Relaxed structures from a DFT study of one Sb atom on free-standing pristine monolayer 1T-HfSe2

They can include metastable forms and reference structures, such as a clean host or a free molecule. Learned potentials proposed many of the starting structures, and made any amorphous part.

A slab (16 Hf, 1 Sb and 32 Se atoms, net moment 1 μB), relaxed in r2SCAN+rVV10:
49
Lattice="15.019 0 0 -7.5095 13.0068 0 0 0 17" pbc="T T F"
Se 0.889 2.682 6.335
Se 4.701 2.744 6.299
Se 8.434 2.738 6.284
Se -0.943 5.918 6.313
Se 2.848 5.954 6.299
Se 6.566 5.961 6.337
Se 10.288 5.951 6.294
Se -2.828 9.207 6.256
Se 0.943 9.209 6.264
Se 4.711 9.189 6.284
Se 8.42 9.189 6.294
Se -4.735 12.487 6.313
Se -0.943 12.473 6.264
Se 2.851 12.487 6.319
Se 12.241 2.684 6.353
Se 6.565 12.513 6.353
Hf 2.871 1.672 7.818
Hf 10.258 1.679 7.826
Hf 1.006 4.908 7.816
Hf 12.125 4.906 7.821
Hf -4.682 8.139 7.848
Hf -0.941 8.133 7.821
Hf 4.705 11.3 7.826
Hf 8.433 11.3 7.821
Hf -2.815 11.385 7.822
Hf 0.938 11.382 7.815
Hf -0.934 1.63 7.93
Hf 6.573 1.611 7.851
Hf 4.709 4.887 7.912
Hf 8.425 4.895 7.911
Hf 2.802 8.143 7.851
Hf 6.569 8.102 7.912
Se 4.708 0.53 9.405
Se 8.43 0.53 9.399
Se 2.809 3.792 9.44
Se 6.57 3.777 9.442
Se 10.338 3.796 9.442
Se -2.814 7.068 9.393
Se 0.935 7.066 9.404
Se 4.678 7.056 9.442
Se -4.674 10.29 9.394
Se -0.936 10.301 9.371
Se 2.794 10.29 9.399
Se 6.577 10.31 9.443
Se 1.153 0.419 9.523
Se 11.987 0.42 9.536
Se -0.94 4.041 9.523
Se 8.464 7.056 9.456
Sb 14.076 1.625 10.744

A slab (16 Hf, 1 Sb and 32 Se atoms, net moment 1 μB), relaxed in r2SCAN+rVV10:
49
Lattice="15.019 0 0 -7.5095 13.0068 0 0 0 17" pbc="T T F"
Se 4.721 2.728 5.713
Se 12.096 2.727 5.711
Se 8.409 9.115 5.712
Se 0.9 2.676 5.775
Se 8.409 2.702 5.796
Se -0.991 5.94 5.775
Se 2.789 5.941 5.775
Se 6.543 5.934 5.797
Se 10.274 5.934 5.796
Se -2.862 9.182 5.775
Se 0.899 9.193 5.757
Se 4.66 9.181 5.775
Se 6.542 12.449 5.774
Se -4.745 12.451 5.777
Se -0.972 12.455 5.776
Se 2.77 12.454 5.776
Hf 2.908 1.681 7.222
Hf 13.91 1.679 7.218
Hf 8.408 11.208 7.222
Hf 0.899 4.86 7.304
Hf -0.972 8.113 7.324
Hf 2.769 8.112 7.325
Hf -2.854 11.359 7.305
Hf 0.899 11.352 7.325
Hf 4.65 11.358 7.305
Hf 6.562 1.601 7.355
Hf 10.256 1.601 7.354
Hf 4.666 4.885 7.355
Hf 8.409 4.856 7.379
Hf 12.152 4.884 7.353
Hf 6.512 8.083 7.354
Hf 10.304 8.083 7.354
Se 0.899 0.521 8.742
Se 4.633 0.528 8.869
Se 8.409 0.51 8.924
Se 12.185 0.528 8.867
Se -0.974 3.75 8.866
Se 2.772 3.752 8.868
Se 6.524 3.769 8.912
Se 10.294 3.768 8.911
Se -2.846 7.029 8.923
Se 0.899 7.014 8.879
Se 4.645 7.03 8.924
Se 8.409 7.032 8.912
Se -4.75 10.29 8.868
Se -0.987 10.281 8.879
Se 2.785 10.281 8.88
Se 6.547 10.29 8.869
Sb 0.863 0.525 11.289

A slab (16 Hf, 1 Sb and 32 Se atoms, net moment 1 μB), relaxed in r2SCAN+rVV10:
49
Lattice="15.019 0 0 -7.5095 13.0068 0 0 0 17" pbc="T T F"
Se 4.757 2.748 5.712
Se 12.134 2.748 5.713
Se 8.445 9.136 5.713
Se 0.935 2.699 5.771
Se 8.446 2.723 5.796
Se -0.954 5.961 5.774
Se 2.827 5.961 5.774
Se 6.58 5.955 5.797
Se 10.311 5.954 5.796
Se -2.826 9.201 5.774
Se 0.937 9.213 5.756
Se 4.698 9.202 5.775
Se -4.708 12.47 5.774
Se -0.935 12.475 5.774
Se 2.809 12.476 5.775
Se 6.581 12.47 5.777
Hf 2.941 1.7 7.219
Hf 13.95 1.703 7.22
Hf 8.446 11.227 7.224
Hf 0.936 4.883 7.302
Hf -0.934 8.133 7.323
Hf 2.808 8.135 7.324
Hf -2.816 11.38 7.302
Hf 0.935 11.371 7.324
Hf 4.689 11.381 7.305
Hf 6.599 1.623 7.352
Hf 10.293 1.621 7.355
Hf -2.832 4.904 7.355
Hf 4.702 4.904 7.354
Hf 8.445 4.878 7.378
Hf -4.676 8.105 7.354
Hf 6.55 8.104 7.356
Se 0.936 0.542 8.743
Se 4.669 0.548 8.866
Se 8.445 0.532 8.922
Se 12.222 0.549 8.868
Se -0.935 3.772 8.868
Se 2.808 3.772 8.867
Se 6.561 3.789 8.911
Se 10.33 3.79 8.912
Se 0.936 7.035 8.877
Se 4.681 7.05 8.923
Se -2.809 7.051 8.923
Se 8.446 7.052 8.912
Se -4.711 10.31 8.868
Se -0.95 10.302 8.878
Se 2.822 10.302 8.879
Se 6.585 10.311 8.869
Sb 0.962 0.607 11.288

A slab (16 Hf, 1 Sb and 32 Se atoms, net moment 1 μB), relaxed in r2SCAN+rVV10:
49
Lattice="15.019 0 0 -7.5095 13.0068 0 0 0 17" pbc="T T F"
Se 4.715 2.74 6.135
Se 8.478 2.726 6.14
Se -0.928 5.93 6.148
Se 2.849 5.968 6.135
Se 10.314 5.965 6.13
Se -2.8 9.224 6.103
Se 0.948 9.216 6.099
Se 4.722 9.232 6.14
Se 8.445 9.203 6.128
Se -0.935 12.475 6.1
Se 2.843 12.482 6.106
Se 6.574 5.965 6.155
Se -4.718 12.494 6.15
Se 0.853 2.662 6.335
Se 12.323 2.652 6.281
Se 6.579 12.6 6.281
Hf 8.438 11.343 7.649
Hf 0.964 11.396 7.646
Hf 6.613 1.606 7.666
Hf 10.35 1.639 7.69
Hf 2.905 1.683 7.669
Hf 1.028 4.931 7.668
Hf 4.75 4.911 7.739
Hf 8.469 4.882 7.723
Hf 12.168 4.887 7.652
Hf -4.669 8.144 7.684
Hf -0.941 8.137 7.68
Hf 6.581 8.147 7.723
Hf 2.817 8.178 7.665
Hf -2.811 11.381 7.68
Hf 4.717 11.399 7.69
Hf -0.93 1.633 8.102
Se 4.753 0.545 9.237
Se 8.445 0.526 9.234
Se -2.807 7.084 9.234
Se 0.969 7.098 9.236
Se -4.659 10.288 9.233
Se -0.922 10.309 9.21
Se 2.798 10.304 9.233
Se 2.823 3.8 9.282
Se 6.586 3.786 9.256
Se 10.328 3.804 9.274
Se 4.693 7.066 9.256
Se 8.472 7.06 9.251
Se 6.58 10.296 9.274
Se 1.223 0.36 9.397
Se 12.045 0.452 9.36
Se -0.955 4.133 9.397
Sb -0.272 2.003 10.901

A slab (16 Hf, 1 Sb and 32 Se atoms, net moment 1 μB), relaxed in r2SCAN+rVV10:
49
Lattice="15.019 0 0 -7.5095 13.0068 0 0 0 17" pbc="T T F"
Se 4.727 2.713 6.118
Se 12.166 2.714 6.119
Se -0.954 6.015 6.053
Se 2.827 6.015 6.052
Se 6.588 6.001 6.103
Se 10.306 6.001 6.103
Se -2.843 9.288 6.132
Se 0.938 9.265 6.094
Se 4.717 9.29 6.134
Se 0.937 2.693 6.159
Se 8.447 2.702 6.164
Se -0.976 12.484 6.19
Se 2.851 12.485 6.192
Se 8.446 9.424 6.383
Se -4.875 12.421 6.482
Se 6.747 12.421 6.484
Hf 2.916 1.722 7.646
Hf 13.977 1.723 7.645
Hf 0.937 4.941 7.605
Hf -2.834 4.973 7.628
Hf 4.706 4.974 7.625
Hf -0.951 8.172 7.643
Hf 2.822 8.175 7.644
Hf 8.447 4.924 7.697
Hf -4.712 8.181 7.688
Hf 6.585 8.18 7.688
Hf 0.936 11.39 7.682
Hf 10.302 1.649 7.754
Hf 6.59 1.653 7.751
Hf -2.819 11.406 7.787
Hf 4.693 11.405 7.791
Hf -6.573 11.483 8.422
Se 6.549 3.85 9.225
Se -0.933 3.904 9.2
Se 2.808 3.904 9.199
Se 10.344 3.85 9.227
Se -2.768 7.039 9.222
Se 4.643 7.038 9.221
Se 0.937 7.079 9.175
Se 4.677 0.606 9.316
Se 8.446 0.553 9.289
Se 12.216 0.607 9.318
Se 8.447 7.037 9.258
Se -0.895 10.289 9.27
Se 2.768 10.289 9.271
Se -4.461 10.118 9.425
Se 6.336 10.116 9.427
Sb 0.938 1.313 10.01
Se -6.573 12.022 10.948

A slab (16 Hf, 1 Sb and 32 Se atoms, net moment 1 μB), relaxed in r2SCAN+rVV10:
49
Lattice="15.019 0 0 -7.5095 13.0068 0 0 0 17" pbc="T T F"
Se 4.728 2.706 6.127
Se 8.467 2.706 6.127
Se -0.912 5.918 6.107
Se 2.841 5.915 6.141
Se 10.355 5.916 6.139
Se -2.795 9.193 6.101
Se 0.969 9.19 6.101
Se 4.731 9.169 6.137
Se 8.46 9.167 6.135
Se -0.912 12.433 6.102
Se 2.877 12.457 6.146
Se 6.597 5.946 6.155
Se -4.704 12.458 6.151
Se 0.854 2.625 6.278
Se 12.342 2.624 6.278
Se 6.598 12.55 6.337
Hf 2.874 1.641 7.645
Hf 10.329 1.64 7.646
Hf -0.91 8.087 7.648
Hf 6.598 1.585 7.683
Hf -2.788 4.838 7.69
Hf 0.962 4.835 7.692
Hf 4.709 4.85 7.722
Hf 8.482 4.844 7.721
Hf -4.627 8.088 7.666
Hf 2.802 8.093 7.667
Hf 6.598 8.051 7.741
Hf 4.718 11.265 7.671
Hf 8.472 11.261 7.669
Hf -2.785 11.361 7.681
Hf 0.958 11.369 7.679
Hf -0.912 1.601 8.099
Se 4.746 0.506 9.231
Se 8.448 0.503 9.232
Se 6.598 3.754 9.249
Se -2.777 7.043 9.235
Se 0.951 7.046 9.236
Se -4.637 10.232 9.238
Se 2.814 10.233 9.238
Se -0.913 10.266 9.212
Se 2.849 3.773 9.274
Se 10.346 3.773 9.271
Se 4.703 7.022 9.258
Se 8.491 7.024 9.256
Se 6.597 10.276 9.284
Se 1.269 0.376 9.396
Se 11.929 0.38 9.396
Se -0.912 3.962 9.361
Sb 14.122 0.85 10.899

A slab (16 Hf, 1 Sb and 32 Se atoms, net moment 1 μB), relaxed in r2SCAN+rVV10:
49
Lattice="15.019 0 0 -7.5095 13.0068 0 0 0 17" pbc="T T F"
Sb -0.293 1.245 6.101
Se 12.036 2.817 7.638
Se 1.21 2.91 7.602
Se 6.544 12.141 7.604
Se -0.937 5.979 7.728
Se -2.824 9.21 7.744
Se -4.695 12.476 7.717
Se -0.931 12.49 7.743
Se 2.81 12.47 7.726
Se 4.744 2.726 7.762
Se 8.435 2.743 7.764
Se 2.843 5.988 7.768
Se 6.578 5.968 7.788
Se 10.3 5.971 7.764
Se 0.952 9.215 7.752
Se 4.693 9.193 7.769
Se 8.47 9.177 7.763
Hf -0.94 1.635 8.9
Hf 2.895 1.593 9.328
Hf 10.342 1.629 9.307
Hf 6.603 1.663 9.333
Hf -2.802 4.877 9.308
Hf 4.69 4.896 9.32
Hf -0.936 8.129 9.28
Hf 2.831 8.128 9.318
Hf 6.563 8.137 9.321
Hf 10.32 8.096 9.332
Hf -6.486 11.344 9.333
Hf -2.77 11.366 9.26
Hf 0.948 11.395 9.28
Hf 0.919 4.927 9.352
Hf 8.464 4.877 9.351
Hf 4.643 11.384 9.353
Se 0.844 0.607 10.663
Se 12.312 0.616 10.719
Se -0.94 3.675 10.72
Se -0.945 10.311 10.846
Se 6.575 10.348 10.85
Se 4.705 0.532 10.863
Se 8.469 0.543 10.859
Se 2.785 3.782 10.854
Se 6.568 3.802 10.899
Se 10.344 3.793 10.891
Se -2.798 7.042 10.86
Se 0.927 7.071 10.872
Se 4.701 7.051 10.898
Se 8.45 7.06 10.899
Se -4.666 10.307 10.865
Se 2.795 10.31 10.874

A slab (16 Hf, 1 Sb and 32 Se atoms, net moment 1 μB), relaxed in r2SCAN+rVV10:
49
Lattice="15.019 0 0 -7.5095 13.0068 0 0 0 17" pbc="T T F"
Sb 2.114 1.277 6.099
Se 4.819 2.819 7.64
Se 0.621 2.91 7.604
Se -4.706 12.146 7.602
Se 2.773 5.98 7.728
Se 4.659 9.208 7.743
Se -0.974 12.473 7.728
Se 2.767 12.491 7.744
Se 6.53 12.475 7.716
Se 8.416 2.741 7.766
Se 12.108 2.727 7.763
Se -1.005 5.989 7.769
Se 6.557 5.972 7.767
Se 10.275 5.968 7.79
Se -2.861 9.191 7.767
Se 0.882 9.218 7.751
Se 8.384 9.178 7.763
Hf 2.773 1.634 8.897
Hf 6.516 1.633 9.313
Hf 13.961 1.584 9.33
Hf 10.25 1.663 9.333
Hf 4.635 4.874 9.31
Hf 12.165 4.891 9.319
Hf -0.997 8.134 9.317
Hf 2.777 8.133 9.28
Hf 6.536 8.097 9.335
Hf 10.3 8.138 9.322
Hf 8.328 11.338 9.328
Hf -2.816 11.395 9.35
Hf 0.882 11.394 9.28
Hf 4.604 11.368 9.258
Hf 0.916 4.94 9.354
Hf 8.39 4.884 9.354
Se 0.991 0.607 10.662
Se 4.538 0.618 10.721
Se 2.775 3.677 10.72
Se -0.948 3.78 10.848
Se 2.781 10.312 10.845
Se 8.386 0.545 10.862
Se 12.149 0.528 10.863
Se 6.511 3.794 10.895
Se 10.29 3.801 10.9
Se 4.631 7.045 10.861
Se -2.866 7.054 10.898
Se 0.908 7.074 10.874
Se 8.404 7.058 10.901
Se -4.739 10.346 10.854
Se -0.961 10.313 10.872
Se 6.506 10.308 10.863

A slab (16 Hf and 32 Se atoms), relaxed in r2SCAN+rVV10:
48
Lattice="15.019 0 0 -7.5095 13.0068 0 0 0 17" pbc="T T F"
Se 0.959 2.723 6.943
Se 4.712 2.721 6.946
Se 8.466 2.722 6.946
Se 12.22 2.721 6.943
Se -0.923 5.973 6.945
Se 2.833 5.975 6.946
Se 6.586 5.972 6.946
Se 10.341 5.975 6.946
Se -2.797 9.225 6.947
Se 0.957 9.224 6.947
Se 4.712 9.225 6.946
Se 8.466 9.223 6.946
Se -4.677 12.475 6.945
Se -0.922 12.478 6.947
Se 2.831 12.475 6.945
Se 6.588 12.477 6.943
Hf -0.923 1.636 8.497
Hf 2.834 1.644 8.499
Hf 6.585 1.634 8.502
Hf 10.342 1.64 8.499
Hf -2.791 4.89 8.499
Hf 0.962 4.889 8.499
Hf 4.721 4.894 8.502
Hf 8.47 4.887 8.501
Hf -4.681 8.138 8.503
Hf -0.925 8.143 8.502
Hf 2.829 8.14 8.502
Hf 6.587 8.146 8.502
Hf -6.547 11.397 8.5
Hf -2.798 11.391 8.502
Hf 0.96 11.394 8.502
Hf 4.713 11.392 8.499
Se 0.956 0.553 10.054
Se 4.712 0.555 10.056
Se 8.467 0.553 10.056
Se 12.223 0.555 10.054
Se -0.922 3.806 10.054
Se 2.83 3.804 10.055
Se 6.587 3.807 10.057
Se 10.342 3.804 10.055
Se -2.798 7.056 10.057
Se 0.958 7.057 10.056
Se 4.711 7.056 10.057
Se 8.467 7.058 10.057
Se -4.678 10.311 10.057
Se -0.923 10.308 10.057
Se 2.833 10.31 10.056
Se 6.586 10.309 10.056
